Relaxed structures from a DFT study of these cases:
- tricarbonyl(1,3-cyclohexadiene)ruthenium adsorbed on a full inhibitor layer of aniline (bound by aniline → C6H6N* + ½ H2; 1.9 per nm²) on bare Ru(0001)
- the reaction Ru(chd)(CO)3 → Ru(chd)(CO)2* + CO* (Ru(chd)(CO)3 = tricarbonyl(1,3-cyclohexadiene)ruthenium) at a full inhibitor layer of aniline (bound by aniline → C6H6N* + ½ H2; 1.9 per nm²) on bare Ru(0001)
- tricarbonyl(1,3-cyclohexadiene)ruthenium adsorbed on a full inhibitor layer of aniline (bound by aniline → C6H6N* + ½ H2; 1.9 per nm²), less one molecule per cell, on bare Ru(0001)
- the reaction Ru(chd)(CO)3 → Ru(chd)(CO)2* + CO* (Ru(chd)(CO)3 = tricarbonyl(1,3-cyclohexadiene)ruthenium) at a full inhibitor layer of aniline (bound by aniline → C6H6N* + ½ H2; 1.9 per nm²), less one molecule per cell, on bare Ru(0001)

They can include metastable forms and reference structures, such as a clean host or a free molecule. Learned potentials proposed many of the starting structures, and made any amorphous part.

A slab (C21H20N2O3Ru101), relaxed in r2SCAN+rVV10 with the first 50 atoms held:
147
Lattice="13.485 0 0 -6.7425 11.6784 0 0 0 25" pbc="T T F"
Ru 0 1.557 6
Ru 2.697 1.557 6
Ru 5.394 1.557 6
Ru 8.091 1.557 6
Ru 10.788 1.557 6
Ru -1.349 3.893 6
Ru 1.348 3.893 6
Ru 4.045 3.893 6
Ru 6.742 3.893 6
Ru 9.439 3.893 6
Ru -2.697 6.229 6
Ru 0 6.229 6
Ru 2.697 6.229 6
Ru 5.394 6.229 6
Ru 8.091 6.229 6
Ru -4.046 8.564 6
Ru -1.349 8.564 6
Ru 1.348 8.564 6
Ru 4.045 8.564 6
Ru 6.742 8.564 6
Ru -5.394 10.9 6
Ru -2.697 10.9 6
Ru 0 10.9 6
Ru 2.697 10.9 6
Ru 5.394 10.9 6
Ru 1.348 0.779 8.126
Ru 4.045 0.779 8.126
Ru 6.742 0.779 8.126
Ru 9.439 0.779 8.126
Ru 12.136 0.779 8.126
Ru 0 3.114 8.126
Ru 2.697 3.114 8.126
Ru 5.394 3.114 8.126
Ru 8.091 3.114 8.126
Ru 10.788 3.114 8.126
Ru -1.349 5.45 8.126
Ru 1.348 5.45 8.126
Ru 4.045 5.45 8.126
Ru 6.742 5.45 8.126
Ru 9.439 5.45 8.126
Ru -2.697 7.786 8.126
Ru 0 7.786 8.126
Ru 2.697 7.786 8.126
Ru 5.394 7.786 8.126
Ru 8.091 7.786 8.126
Ru -4.046 10.121 8.126
Ru -1.349 10.121 8.126
Ru 1.348 10.121 8.126
Ru 4.045 10.121 8.126
Ru 6.742 10.121 8.126
Ru -0.01 1.547 10.232
Ru 2.693 1.558 10.239
Ru 10.795 1.561 10.22
Ru -1.344 3.896 10.226
Ru 1.344 3.907 10.243
Ru 6.749 3.885 10.249
Ru 0.016 6.217 10.241
Ru 5.389 6.229 10.225
Ru 4.038 8.561 10.247
Ru 6.74 8.563 10.25
Ru -2.697 10.9 10.221
Ru 5.393 10.896 10.249
Ru 5.401 1.552 10.252
Ru 8.105 1.556 10.263
Ru 4.056 3.895 10.252
Ru 9.464 3.883 10.271
Ru -2.712 6.24 10.255
Ru 2.675 6.222 10.276
Ru 8.074 6.233 10.268
Ru -4.052 8.563 10.26
Ru -1.344 8.559 10.256
Ru 1.354 8.576 10.258
Ru -5.393 10.898 10.252
Ru 0.003 10.911 10.254
Ru 2.703 10.907 10.255
Ru 1.317 0.765 12.277
Ru 4.038 0.807 12.297
Ru 6.778 0.8 12.346
Ru 9.483 0.787 12.294
Ru 12.137 0.765 12.298
Ru 0.018 3.021 12.336
Ru 2.716 3.115 12.295
Ru 5.422 3.114 12.284
Ru 8.117 3.088 12.289
Ru 4.037 5.446 12.329
Ru 6.748 5.412 12.322
Ru 9.431 5.457 12.309
Ru -2.7 7.799 12.283
Ru 0.034 7.831 12.309
Ru 2.69 7.835 12.304
Ru 5.378 7.827 12.323
Ru -4.047 10.132 12.317
Ru -1.328 10.105 12.32
Ru 1.415 10.139 12.28
Ru 4.041 10.158 12.294
Ru 6.717 10.156 12.282
Ru 10.866 3.115 12.438
Ru -1.38 5.515 12.368
Ru 8.095 7.794 12.351
Ru 1.31 5.444 12.496
C 1.182 3.539 13.935
C 10.847 4.536 13.854
C -0.075 6.315 13.884
C 5.462 0.043 14.429
C 4.191 0.744 14.429
O 2.236 3.074 14.422
C 5.435 4.866 14.442
C 4.29 7.042 14.421
C 6.782 6.964 14.44
C -2.523 9.561 14.432
C -3.775 11.673 14.411
N 6.602 0.789 14.468
O 9.94 5.103 14.502
C 6.716 5.514 14.475
C 4.211 5.609 14.481
O -0.03 7.434 14.45
N 7.963 7.642 14.477
C 5.549 7.729 14.458
C -3.785 10.244 14.473
C -1.278 10.27 14.473
Ru -0.475 4.447 14.609
H 2.052 0.527 14.676
H 5.403 3.809 14.713
H 8.712 6.995 14.729
H 3.396 7.608 14.694
H -2.502 8.501 14.699
H 7.396 0.222 14.766
H 4.181 1.75 14.831
H -4.654 9.71 14.845
H -0.394 9.765 14.848
H 7.575 4.974 14.859
H 3.319 5.14 14.877
H 5.601 8.734 14.864
H -1.101 1.92 15.872
C -0.652 2.851 16.207
H 0.996 6.152 16.319
H 1.317 2.056 16.442
H 10.878 3.842 16.384
C -1.53 3.937 16.442
C 0.506 5.189 16.426
C -0.916 5.216 16.567
H -1.499 6.126 16.631
H 2.322 4.093 16.717
C 0.647 2.741 16.962
C 1.309 4.115 17.12
H 0.441 2.289 17.94
H 1.403 4.39 18.178

A slab (C21H20N2O3Ru101), relaxed in r2SCAN+rVV10 with the first 50 atoms held:
147
Lattice="13.485 0 0 -6.7425 11.6784 0 0 0 25" pbc="T T F"
Ru 0 1.557 6
Ru 2.697 1.557 6
Ru 5.394 1.557 6
Ru 8.091 1.557 6
Ru 10.788 1.557 6
Ru -1.349 3.893 6
Ru 1.348 3.893 6
Ru 4.045 3.893 6
Ru 6.742 3.893 6
Ru 9.439 3.893 6
Ru -2.697 6.229 6
Ru 0 6.229 6
Ru 2.697 6.229 6
Ru 5.394 6.229 6
Ru 8.091 6.229 6
Ru -4.046 8.564 6
Ru -1.349 8.564 6
Ru 1.348 8.564 6
Ru 4.045 8.564 6
Ru 6.742 8.564 6
Ru -5.394 10.9 6
Ru -2.697 10.9 6
Ru 0 10.9 6
Ru 2.697 10.9 6
Ru 5.394 10.9 6
Ru 1.348 0.779 8.126
Ru 4.045 0.779 8.126
Ru 6.742 0.779 8.126
Ru 9.439 0.779 8.126
Ru 12.136 0.779 8.126
Ru 0 3.114 8.126
Ru 2.697 3.114 8.126
Ru 5.394 3.114 8.126
Ru 8.091 3.114 8.126
Ru 10.788 3.114 8.126
Ru -1.349 5.45 8.126
Ru 1.348 5.45 8.126
Ru 4.045 5.45 8.126
Ru 6.742 5.45 8.126
Ru 9.439 5.45 8.126
Ru -2.697 7.786 8.126
Ru 0 7.786 8.126
Ru 2.697 7.786 8.126
Ru 5.394 7.786 8.126
Ru 8.091 7.786 8.126
Ru -4.046 10.121 8.126
Ru -1.349 10.121 8.126
Ru 1.348 10.121 8.126
Ru 4.045 10.121 8.126
Ru 6.742 10.121 8.126
Ru -0.005 1.539 10.225
Ru 2.697 1.551 10.238
Ru 5.404 1.551 10.248
Ru -1.343 3.886 10.218
Ru 1.346 3.908 10.236
Ru 4.057 3.892 10.245
Ru 6.752 3.889 10.247
Ru 0.013 6.219 10.245
Ru 5.389 6.232 10.222
Ru 4.036 8.562 10.244
Ru 6.743 8.565 10.244
Ru -2.693 10.897 10.222
Ru 5.395 10.894 10.244
Ru 8.106 1.557 10.251
Ru 10.795 1.574 10.264
Ru 9.455 3.882 10.272
Ru -2.707 6.22 10.252
Ru 2.68 6.227 10.268
Ru 8.078 6.225 10.27
Ru -4.05 8.561 10.258
Ru -1.341 8.559 10.25
Ru 1.352 8.569 10.263
Ru -5.391 10.896 10.255
Ru 0.002 10.906 10.254
Ru 2.703 10.903 10.255
Ru 1.312 0.772 12.28
Ru 4.042 0.8 12.296
Ru 6.78 0.8 12.342
Ru 9.478 0.751 12.297
Ru 12.143 0.761 12.297
Ru 0.02 3.05 12.3
Ru 2.727 3.103 12.284
Ru 5.432 3.109 12.278
Ru 4.048 5.446 12.333
Ru 6.733 5.436 12.315
Ru -1.378 5.504 12.331
Ru 9.463 5.481 12.337
Ru -2.705 7.764 12.273
Ru 0.041 7.798 12.323
Ru 2.687 7.828 12.309
Ru 5.374 7.835 12.327
Ru -4.045 10.128 12.316
Ru -1.326 10.098 12.324
Ru 1.406 10.128 12.282
Ru 4.045 10.168 12.291
Ru 6.718 10.157 12.282
Ru 8.097 3.091 12.353
Ru 8.104 7.784 12.355
Ru 10.896 3.123 12.476
Ru 1.33 5.412 12.469
C 9.466 3.802 13.726
C 1.369 3.767 13.911
C -0.416 6.249 13.989
C 2.962 0.021 14.4
C 5.458 0.038 14.427
C 4.195 0.753 14.427
O 2.389 3.225 14.404
C 6.749 6.99 14.443
C 4.271 7.214 14.401
C -2.554 9.573 14.438
N 6.603 0.776 14.461
Ru -0.408 4.332 14.537
C 5.281 4.974 14.47
C 6.599 5.549 14.473
C 4.111 5.783 14.484
O -0.256 7.375 14.483
N 7.969 7.6 14.48
C 5.566 7.826 14.459
C -3.807 10.269 14.47
C -1.299 10.265 14.478
H 2.053 0.568 14.66
H 8.68 6.914 14.741
H 3.409 7.83 14.671
H -2.549 8.515 14.704
H 7.394 0.211 14.769
H 4.2 1.761 14.822
H 5.186 3.927 14.76
O 9.307 4.079 14.892
H 7.416 4.966 14.881
H 3.189 5.384 14.884
H 5.675 8.832 14.85
H -4.679 9.747 14.85
H -0.425 9.751 14.861
H -0.624 1.613 15.534
C -0.398 2.578 15.981
H 10.967 3.178 16.014
C -1.489 3.45 16.203
H 1.644 2.096 16.417
C -1.137 4.797 16.516
C 0.261 5.07 16.518
H 0.554 6.115 16.544
H -1.895 5.568 16.592
H 2.234 4.282 16.753
C 0.818 2.645 16.87
C 1.231 4.098 17.142
H 0.578 2.128 17.807
H 1.281 4.296 18.22
